Relaxed structures from a DFT study of the reaction C (adatom) + Sb (top layer) → C (top layer) + Sb (adatom) (incorporation of an adatom) on clean Si(001)-2×1, with its top layer of Sb

They can include metastable forms and reference structures, such as a clean host or a free molecule. Learned potentials proposed many of the starting structures, and made any amorphous part.

A slab (CH32Sb16Si96), relaxed in r2SCAN+rVV10 with the first 64 atoms held:
145
Lattice="15.3748 0 0 0 15.3748 0 0 0 25" pbc="T T F"
H 1.922 0.789 6
H 5.766 0.789 6
H 9.609 0.789 6
H 13.453 0.789 6
H 1.922 3.055 6
H 5.766 3.055 6
H 9.609 3.055 6
H 13.453 3.055 6
H 1.922 4.633 6
H 5.766 4.633 6
H 9.609 4.633 6
H 13.453 4.633 6
H 1.922 6.899 6
H 5.766 6.899 6
H 9.609 6.899 6
H 13.453 6.899 6
H 1.922 8.476 6
H 5.766 8.476 6
H 9.609 8.476 6
H 13.453 8.476 6
H 1.922 10.742 6
H 5.766 10.742 6
H 9.609 10.742 6
H 13.453 10.742 6
H 1.922 12.32 6
H 5.766 12.32 6
H 9.609 12.32 6
H 13.453 12.32 6
H 1.922 14.586 6
H 5.766 14.586 6
H 9.609 14.586 6
H 13.453 14.586 6
Si 1.922 1.922 6.968
Si 5.766 1.922 6.968
Si 9.609 1.922 6.968
Si 13.453 1.922 6.968
Si 1.922 5.766 6.968
Si 5.766 5.766 6.968
Si 9.609 5.766 6.968
Si 13.453 5.766 6.968
Si 1.922 9.609 6.968
Si 5.766 9.609 6.968
Si 9.609 9.609 6.968
Si 13.453 9.609 6.968
Si 1.922 13.453 6.968
Si 5.766 13.453 6.968
Si 9.609 13.453 6.968
Si 13.453 13.453 6.968
Si 0 1.922 8.327
Si 3.844 1.922 8.327
Si 7.687 1.922 8.327
Si 11.531 1.922 8.327
Si 0 5.766 8.327
Si 3.844 5.766 8.327
Si 7.687 5.766 8.327
Si 11.531 5.766 8.327
Si 0 9.609 8.327
Si 3.844 9.609 8.327
Si 7.687 9.609 8.327
Si 11.531 9.609 8.327
Si 0 13.453 8.327
Si 3.844 13.453 8.327
Si 7.687 13.453 8.327
Si 11.531 13.453 8.327
Si 11.539 0.002 9.701
Si 15.367 0.004 9.695
Si 3.879 3.847 9.69
Si 7.65 3.84 9.676
Si 11.557 3.843 9.683
Si 15.346 3.847 9.691
Si 3.841 7.693 9.659
Si 7.678 7.692 9.667
Si 11.558 7.684 9.675
Si 15.363 7.683 9.692
Si 3.878 11.527 9.693
Si 7.646 11.534 9.679
Si 11.561 11.531 9.685
Si 15.34 11.528 9.692
Si 3.865 15.372 9.684
Si 7.681 15.37 9.68
Si 9.598 11.554 10.949
Si 1.939 0.036 11.017
Si 9.595 0.023 11.031
Si 1.926 3.847 10.977
Si 9.597 3.817 10.957
Si 1.93 7.663 11.008
Si 5.748 7.736 11.014
Si 9.621 7.658 10.974
Si 1.921 11.533 10.973
Si 5.776 3.86 11.121
Si 13.445 3.852 11.12
Si 13.454 7.694 11.094
Si 5.773 11.516 11.138
Si 13.444 11.517 11.135
Si 5.781 15.334 11.069
Si 13.455 15.355 11.096
Si 9.608 9.62 12.231
Si 9.583 5.708 12.292
Si 1.919 9.608 12.298
Si 9.598 13.444 12.315
Si 1.926 13.46 12.298
Si 5.788 1.866 12.43
Si 1.957 1.976 12.366
Si 9.596 1.966 12.37
Si 1.943 5.727 12.351
Si 5.776 5.88 12.41
Si 13.462 1.898 12.473
Si 13.432 5.8 12.502
Si 5.776 9.568 12.512
Si 13.435 9.58 12.534
Si 5.772 13.443 12.52
Si 13.452 13.448 12.522
Si 0.074 1.912 13.748
Si 0.07 5.78 13.746
Si 3.839 5.781 13.736
Si 11.405 5.78 13.742
Si 7.734 6.019 13.717
Si 7.828 9.346 13.725
Si 3.738 9.598 13.744
Si 11.374 9.584 13.735
Si 3.739 13.467 13.75
Si 11.481 1.905 13.751
Si 3.856 1.95 13.757
Si 7.713 1.991 13.773
Si 0.103 9.602 13.752
Si 7.79 13.381 13.78
Si 11.422 13.437 13.759
Si 0.112 13.456 13.751
C 8.348 7.669 14.351
Sb 10.384 7.669 15.241
Sb 0.457 0.005 15.436
Sb 3.408 0.028 15.431
Sb 8.127 0.006 15.437
Sb 0.449 3.846 15.394
Sb 11.111 3.84 15.4
Sb 4.331 3.885 15.417
Sb 7.32 4.017 15.405
Sb 0.449 7.682 15.439
Sb 3.387 7.678 15.431
Sb 8.15 11.35 15.419
Sb 0.456 11.53 15.43
Sb 3.407 11.532 15.424
Sb 11.09 11.492 15.432
Sb 11.077 15.368 15.438
Sb 13.469 4.117 16.939

A slab (CH32Sb16Si96), relaxed in r2SCAN+rVV10 with the first 64 atoms held:
145
Lattice="15.3748 0 0 0 15.3748 0 0 0 25" pbc="T T F"
H 1.922 0.789 6
H 5.766 0.789 6
H 9.609 0.789 6
H 13.453 0.789 6
H 1.922 3.055 6
H 5.766 3.055 6
H 9.609 3.055 6
H 13.453 3.055 6
H 1.922 4.633 6
H 5.766 4.633 6
H 9.609 4.633 6
H 13.453 4.633 6
H 1.922 6.899 6
H 5.766 6.899 6
H 9.609 6.899 6
H 13.453 6.899 6
H 1.922 8.476 6
H 5.766 8.476 6
H 9.609 8.476 6
H 13.453 8.476 6
H 1.922 10.742 6
H 5.766 10.742 6
H 9.609 10.742 6
H 13.453 10.742 6
H 1.922 12.32 6
H 5.766 12.32 6
H 9.609 12.32 6
H 13.453 12.32 6
H 1.922 14.586 6
H 5.766 14.586 6
H 9.609 14.586 6
H 13.453 14.586 6
Si 1.922 1.922 6.968
Si 5.766 1.922 6.968
Si 9.609 1.922 6.968
Si 13.453 1.922 6.968
Si 1.922 5.766 6.968
Si 5.766 5.766 6.968
Si 9.609 5.766 6.968
Si 13.453 5.766 6.968
Si 1.922 9.609 6.968
Si 5.766 9.609 6.968
Si 9.609 9.609 6.968
Si 13.453 9.609 6.968
Si 1.922 13.453 6.968
Si 5.766 13.453 6.968
Si 9.609 13.453 6.968
Si 13.453 13.453 6.968
Si 0 1.922 8.327
Si 3.844 1.922 8.327
Si 7.687 1.922 8.327
Si 11.531 1.922 8.327
Si 0 5.766 8.327
Si 3.844 5.766 8.327
Si 7.687 5.766 8.327
Si 11.531 5.766 8.327
Si 0 9.609 8.327
Si 3.844 9.609 8.327
Si 7.687 9.609 8.327
Si 11.531 9.609 8.327
Si 0 13.453 8.327
Si 3.844 13.453 8.327
Si 7.687 13.453 8.327
Si 11.531 13.453 8.327
Si 3.848 0.002 9.69
Si 11.529 0 9.697
Si 15.36 0.004 9.697
Si 3.887 3.844 9.688
Si 7.664 3.845 9.684
Si 11.558 3.841 9.676
Si 15.359 3.843 9.68
Si 3.847 7.695 9.655
Si 7.686 7.686 9.68
Si 11.547 7.686 9.675
Si 15.359 7.683 9.693
Si 3.876 11.529 9.692
Si 7.648 11.534 9.679
Si 11.563 11.533 9.681
Si 15.334 11.527 9.694
Si 7.666 15.369 9.675
Si 9.604 11.556 10.943
Si 9.579 0.011 11.02
Si 1.92 0.054 11.036
Si 1.933 3.848 10.972
Si 9.619 3.83 10.98
Si 1.934 7.676 10.999
Si 5.75 7.737 11.019
Si 9.632 7.661 11.013
Si 1.918 11.542 10.97
Si 13.456 3.835 11.086
Si 5.783 3.862 11.122
Si 13.44 7.694 11.085
Si 5.772 11.519 11.133
Si 13.436 11.504 11.141
Si 5.767 15.336 11.067
Si 13.442 15.341 11.092
Si 9.587 9.641 12.24
Si 1.981 5.737 12.327
Si 1.915 9.618 12.295
Si 9.585 13.44 12.311
Si 1.917 13.467 12.3
Si 5.773 1.868 12.428
Si 9.57 1.948 12.353
Si 1.928 2.003 12.395
Si 9.585 5.711 12.352
Si 13.446 5.772 12.448
Si 5.792 5.877 12.412
Si 13.451 1.891 12.454
Si 5.778 9.577 12.505
Si 5.765 13.446 12.516
Si 13.44 13.437 12.525
Si 13.409 9.568 12.552
Si 11.463 1.843 13.717
Si 0.094 5.812 13.683
Si 3.855 5.783 13.73
Si 7.818 9.341 13.723
Si 0.094 9.621 13.745
Si 3.74 9.608 13.732
Si 3.733 13.47 13.748
Si 0.023 1.934 13.774
Si 3.843 1.957 13.759
Si 7.696 1.986 13.774
Si 11.486 5.768 13.833
Si 7.722 6.057 13.761
Si 11.338 9.58 13.764
Si 7.779 13.379 13.779
Si 11.405 13.411 13.756
Si 0.102 13.465 13.753
C 8.289 7.689 14.379
Sb 10.843 3.722 15.327
Sb 10.258 7.664 15.25
Sb 0.449 0.013 15.444
Sb 3.402 0.031 15.429
Sb 8.119 0 15.431
Sb 0.165 3.922 15.422
Sb 4.294 3.887 15.42
Sb 7.285 4.003 15.412
Sb 0.467 7.69 15.411
Sb 3.406 7.686 15.415
Sb 8.104 11.357 15.415
Sb 0.451 11.539 15.433
Sb 3.403 11.534 15.421
Sb 11.072 15.337 15.435
Sb 11.046 11.494 15.45
Sb 13.08 5.178 16.141

A slab (CH32Sb16Si96), relaxed in r2SCAN+rVV10 with the first 64 atoms held:
145
Lattice="15.3748 0 0 0 15.3748 0 0 0 25" pbc="T T F"
H 1.922 0.789 6
H 5.766 0.789 6
H 9.609 0.789 6
H 13.453 0.789 6
H 1.922 3.055 6
H 5.766 3.055 6
H 9.609 3.055 6
H 13.453 3.055 6
H 1.922 4.633 6
H 5.766 4.633 6
H 9.609 4.633 6
H 13.453 4.633 6
H 1.922 6.899 6
H 5.766 6.899 6
H 9.609 6.899 6
H 13.453 6.899 6
H 1.922 8.476 6
H 5.766 8.476 6
H 9.609 8.476 6
H 13.453 8.476 6
H 1.922 10.742 6
H 5.766 10.742 6
H 9.609 10.742 6
H 13.453 10.742 6
H 1.922 12.32 6
H 5.766 12.32 6
H 9.609 12.32 6
H 13.453 12.32 6
H 1.922 14.586 6
H 5.766 14.586 6
H 9.609 14.586 6
H 13.453 14.586 6
Si 1.922 1.922 6.968
Si 5.766 1.922 6.968
Si 9.609 1.922 6.968
Si 13.453 1.922 6.968
Si 1.922 5.766 6.968
Si 5.766 5.766 6.968
Si 9.609 5.766 6.968
Si 13.453 5.766 6.968
Si 1.922 9.609 6.968
Si 5.766 9.609 6.968
Si 9.609 9.609 6.968
Si 13.453 9.609 6.968
Si 1.922 13.453 6.968
Si 5.766 13.453 6.968
Si 9.609 13.453 6.968
Si 13.453 13.453 6.968
Si 0 1.922 8.327
Si 3.844 1.922 8.327
Si 7.687 1.922 8.327
Si 11.531 1.922 8.327
Si 0 5.766 8.327
Si 3.844 5.766 8.327
Si 7.687 5.766 8.327
Si 11.531 5.766 8.327
Si 0 9.609 8.327
Si 3.844 9.609 8.327
Si 7.687 9.609 8.327
Si 11.531 9.609 8.327
Si 0 13.453 8.327
Si 3.844 13.453 8.327
Si 7.687 13.453 8.327
Si 11.531 13.453 8.327
Si 11.539 0.002 9.7
Si 15.367 0.004 9.695
Si 3.879 3.847 9.69
Si 7.651 3.84 9.676
Si 11.557 3.843 9.683
Si 15.346 3.847 9.691
Si 3.841 7.693 9.658
Si 7.678 7.692 9.666
Si 11.558 7.684 9.675
Si 15.362 7.683 9.692
Si 3.877 11.527 9.694
Si 7.646 11.534 9.679
Si 11.561 11.531 9.685
Si 15.34 11.528 9.692
Si 3.864 15.372 9.684
Si 7.682 15.37 9.68
Si 9.598 11.554 10.949
Si 1.938 0.037 11.018
Si 9.595 0.023 11.031
Si 1.926 3.847 10.977
Si 9.597 3.817 10.957
Si 1.931 7.664 11.007
Si 5.748 7.737 11.014
Si 9.621 7.659 10.973
Si 1.921 11.533 10.974
Si 5.776 3.86 11.121
Si 13.445 3.852 11.12
Si 13.454 7.693 11.094
Si 5.773 11.516 11.138
Si 13.444 11.516 11.135
Si 5.781 15.334 11.069
Si 13.455 15.355 11.096
Si 9.608 9.621 12.231
Si 1.944 5.729 12.349
Si 9.582 5.709 12.291
Si 1.919 9.608 12.298
Si 9.598 13.444 12.315
Si 1.926 13.46 12.298
Si 5.787 1.866 12.43
Si 1.955 1.977 12.368
Si 9.597 1.966 12.37
Si 5.776 5.88 12.409
Si 13.462 1.898 12.473
Si 13.432 5.799 12.504
Si 5.776 9.568 12.512
Si 13.435 9.579 12.534
Si 5.772 13.443 12.52
Si 13.452 13.448 12.522
Si 0.072 1.912 13.749
Si 0.073 5.779 13.745
Si 3.84 5.782 13.735
Si 11.403 5.779 13.742
Si 7.734 6.02 13.716
Si 7.828 9.346 13.725
Si 3.738 9.598 13.744
Si 11.373 9.583 13.735
Si 3.856 1.95 13.757
Si 11.482 1.904 13.752
Si 7.713 1.99 13.772
Si 0.103 9.601 13.753
Si 7.79 13.381 13.78
Si 11.422 13.436 13.758
Si 0.112 13.456 13.751
Si 3.739 13.467 13.75
C 8.348 7.669 14.351
Sb 10.384 7.668 15.241
Sb 0.456 0.004 15.438
Sb 3.408 0.027 15.432
Sb 8.127 0.005 15.437
Sb 0.445 3.845 15.395
Sb 11.111 3.838 15.399
Sb 4.331 3.885 15.417
Sb 7.321 4.017 15.404
Sb 0.449 7.68 15.439
Sb 3.389 7.678 15.432
Sb 8.15 11.35 15.419
Sb 0.456 11.53 15.431
Sb 3.407 11.532 15.424
Sb 11.091 11.492 15.432
Sb 11.078 15.367 15.439
Sb 13.468 4.191 16.927

A slab (CH32Sb16Si96), relaxed in r2SCAN+rVV10 with the first 64 atoms held:
145
Lattice="15.3748 0 0 0 15.3748 0 0 0 25" pbc="T T F"
H 1.922 0.789 6
H 5.766 0.789 6
H 9.609 0.789 6
H 13.453 0.789 6
H 1.922 3.055 6
H 5.766 3.055 6
H 9.609 3.055 6
H 13.453 3.055 6
H 1.922 4.633 6
H 5.766 4.633 6
H 9.609 4.633 6
H 13.453 4.633 6
H 1.922 6.899 6
H 5.766 6.899 6
H 9.609 6.899 6
H 13.453 6.899 6
H 1.922 8.476 6
H 5.766 8.476 6
H 9.609 8.476 6
H 13.453 8.476 6
H 1.922 10.742 6
H 5.766 10.742 6
H 9.609 10.742 6
H 13.453 10.742 6
H 1.922 12.32 6
H 5.766 12.32 6
H 9.609 12.32 6
H 13.453 12.32 6
H 1.922 14.586 6
H 5.766 14.586 6
H 9.609 14.586 6
H 13.453 14.586 6
Si 1.922 1.922 6.968
Si 5.766 1.922 6.968
Si 9.609 1.922 6.968
Si 13.453 1.922 6.968
Si 1.922 5.766 6.968
Si 5.766 5.766 6.968
Si 9.609 5.766 6.968
Si 13.453 5.766 6.968
Si 1.922 9.609 6.968
Si 5.766 9.609 6.968
Si 9.609 9.609 6.968
Si 13.453 9.609 6.968
Si 1.922 13.453 6.968
Si 5.766 13.453 6.968
Si 9.609 13.453 6.968
Si 13.453 13.453 6.968
Si 0 1.922 8.327
Si 3.844 1.922 8.327
Si 7.687 1.922 8.327
Si 11.531 1.922 8.327
Si 0 5.766 8.327
Si 3.844 5.766 8.327
Si 7.687 5.766 8.327
Si 11.531 5.766 8.327
Si 0 9.609 8.327
Si 3.844 9.609 8.327
Si 7.687 9.609 8.327
Si 11.531 9.609 8.327
Si 0 13.453 8.327
Si 3.844 13.453 8.327
Si 7.687 13.453 8.327
Si 11.531 13.453 8.327
Si 3.875 0.002 9.688
Si 7.657 0 9.687
Si 11.547 0.001 9.694
Si 15.341 -0.001 9.687
Si 3.888 3.848 9.69
Si 7.672 3.847 9.691
Si 11.558 3.845 9.688
Si 15.365 3.838 9.673
Si 3.855 7.685 9.665
Si 7.658 7.69 9.679
Si 11.572 7.69 9.673
Si 15.349 7.687 9.677
Si 3.865 11.534 9.677
Si 7.668 11.525 9.694
Si 11.546 11.525 9.694
Si 15.347 11.533 9.677
Si 9.622 7.7 10.949
Si 1.92 0.002 10.968
Si 1.934 3.845 10.969
Si 9.615 3.858 11
Si 1.918 7.686 10.967
Si 1.916 11.533 10.967
Si 9.607 11.498 11.019
Si 9.595 15.372 10.993
Si 5.769 0.012 11.125
Si 13.473 3.818 11.085
Si 5.786 3.865 11.129
Si 5.739 7.693 11.077
Si 13.461 7.679 11.104
Si 5.756 11.545 11.096
Si 13.452 11.536 11.099
Si 13.445 15.367 11.121
Si 1.924 1.923 12.29
Si 9.595 1.93 12.315
Si 1.943 5.766 12.29
Si 9.637 5.813 12.295
Si 1.9 9.609 12.284
Si 9.587 13.438 12.313
Si 1.913 13.454 12.288
Si 9.608 9.554 12.358
Si 5.774 1.941 12.525
Si 13.454 1.917 12.514
Si 13.499 5.729 12.463
Si 5.799 5.807 12.509
Si 5.702 9.614 12.455
Si 13.458 9.616 12.483
Si 13.441 13.442 12.519
Si 5.758 13.452 12.51
Si 0.111 1.923 13.743
Si 3.737 1.928 13.743
Si 11.502 5.738 13.705
Si 0.125 5.76 13.733
Si 3.763 5.779 13.738
Si 7.671 9.375 13.733
Si 0.092 9.609 13.738
Si 3.71 9.607 13.728
Si 0.101 13.452 13.743
Si 3.727 13.454 13.738
Si 11.422 1.91 13.75
Si 7.789 2.001 13.788
Si 7.828 6.063 13.755
Si 11.476 9.55 13.782
Si 7.769 13.38 13.765
Si 11.408 13.419 13.759
C 7.994 7.743 14.529
Sb 0.445 0 15.425
Sb 3.398 0.001 15.422
Sb 0.457 3.847 15.423
Sb 3.41 3.854 15.42
Sb 11.092 3.856 15.415
Sb 8.155 4.046 15.414
Sb 0.428 7.684 15.418
Sb 3.397 7.694 15.417
Sb 0.439 11.528 15.422
Sb 3.391 11.527 15.415
Sb 8.127 15.366 15.437
Sb 11.079 15.356 15.434
Sb 11.821 7.576 15.451
Sb 8.14 11.357 15.456
Sb 11.067 11.482 15.456
Sb 9.113 8.237 16.196

A slab (CH32Sb16Si96), relaxed in r2SCAN+rVV10 with the first 64 atoms held:
145
Lattice="15.3748 0 0 0 15.3748 0 0 0 25" pbc="T T F"
H 1.922 0.789 6
H 5.766 0.789 6
H 9.609 0.789 6
H 13.453 0.789 6
H 1.922 3.055 6
H 5.766 3.055 6
H 9.609 3.055 6
H 13.453 3.055 6
H 1.922 4.633 6
H 5.766 4.633 6
H 9.609 4.633 6
H 13.453 4.633 6
H 1.922 6.899 6
H 5.766 6.899 6
H 9.609 6.899 6
H 13.453 6.899 6
H 1.922 8.476 6
H 5.766 8.476 6
H 9.609 8.476 6
H 13.453 8.476 6
H 1.922 10.742 6
H 5.766 10.742 6
H 9.609 10.742 6
H 13.453 10.742 6
H 1.922 12.32 6
H 5.766 12.32 6
H 9.609 12.32 6
H 13.453 12.32 6
H 1.922 14.586 6
H 5.766 14.586 6
H 9.609 14.586 6
H 13.453 14.586 6
Si 1.922 1.922 6.968
Si 5.766 1.922 6.968
Si 9.609 1.922 6.968
Si 13.453 1.922 6.968
Si 1.922 5.766 6.968
Si 5.766 5.766 6.968
Si 9.609 5.766 6.968
Si 13.453 5.766 6.968
Si 1.922 9.609 6.968
Si 5.766 9.609 6.968
Si 9.609 9.609 6.968
Si 13.453 9.609 6.968
Si 1.922 13.453 6.968
Si 5.766 13.453 6.968
Si 9.609 13.453 6.968
Si 13.453 13.453 6.968
Si 0 1.922 8.327
Si 3.844 1.922 8.327
Si 7.687 1.922 8.327
Si 11.531 1.922 8.327
Si 0 5.766 8.327
Si 3.844 5.766 8.327
Si 7.687 5.766 8.327
Si 11.531 5.766 8.327
Si 0 9.609 8.327
Si 3.844 9.609 8.327
Si 7.687 9.609 8.327
Si 11.531 9.609 8.327
Si 0 13.453 8.327
Si 3.844 13.453 8.327
Si 7.687 13.453 8.327
Si 11.531 13.453 8.327
Si 3.875 0 9.69
Si 7.658 0 9.689
Si 11.546 0 9.696
Si 15.34 0 9.687
Si 3.875 3.844 9.683
Si 7.668 3.847 9.69
Si 11.551 3.847 9.691
Si 15.353 3.84 9.676
Si 3.857 7.687 9.667
Si 7.659 7.687 9.677
Si 11.576 7.687 9.671
Si 15.349 7.687 9.679
Si 3.876 11.531 9.684
Si 7.668 11.528 9.69
Si 11.551 11.528 9.691
Si 15.354 11.535 9.676
Si 9.626 7.687 10.941
Si 1.919 0 10.968
Si 9.594 0 10.997
Si 1.924 3.842 10.967
Si 9.607 3.864 11.005
Si 1.92 7.687 10.967
Si 1.924 11.532 10.967
Si 9.607 11.511 11.004
Si 5.771 0 11.129
Si 13.444 0 11.124
Si 5.77 3.844 11.112
Si 13.461 3.83 11.095
Si 5.743 7.687 11.079
Si 13.462 7.687 11.108
Si 5.77 11.53 11.113
Si 13.461 11.545 11.095
Si 1.918 1.921 12.289
Si 9.591 1.936 12.317
Si 1.924 5.765 12.287
Si 9.619 5.815 12.314
Si 1.924 9.61 12.287
Si 9.619 9.56 12.313
Si 9.591 13.439 12.317
Si 1.918 13.453 12.289
Si 5.767 1.932 12.522
Si 13.445 1.926 12.52
Si 13.475 5.745 12.479
Si 5.756 5.781 12.48
Si 5.758 9.593 12.482
Si 13.475 9.63 12.479
Si 5.767 13.443 12.522
Si 13.445 13.449 12.52
Si 0.106 1.924 13.744
Si 3.73 1.923 13.742
Si 0.11 5.762 13.735
Si 3.739 5.771 13.732
Si 11.476 5.774 13.736
Si 7.758 6.019 13.74
Si 7.761 9.355 13.741
Si 0.111 9.613 13.735
Si 3.74 9.604 13.732
Si 11.476 9.602 13.735
Si 0.106 13.451 13.744
Si 3.731 13.451 13.742
Si 11.412 1.936 13.76
Si 7.782 1.996 13.783
Si 7.782 13.379 13.783
Si 11.412 13.439 13.759
C 7.957 7.687 14.525
Sb 0.444 0 15.426
Sb 3.395 0 15.425
Sb 8.129 0 15.441
Sb 11.077 0 15.436
Sb 0.45 3.847 15.425
Sb 3.401 3.85 15.419
Sb 11.068 3.878 15.434
Sb 8.136 4.031 15.431
Sb 0.436 7.688 15.418
Sb 3.398 7.687 15.415
Sb 11.737 7.689 15.426
Sb 8.136 11.345 15.43
Sb 0.45 11.528 15.425
Sb 3.401 11.524 15.42
Sb 11.069 11.497 15.434
Sb 8.987 7.673 16.372
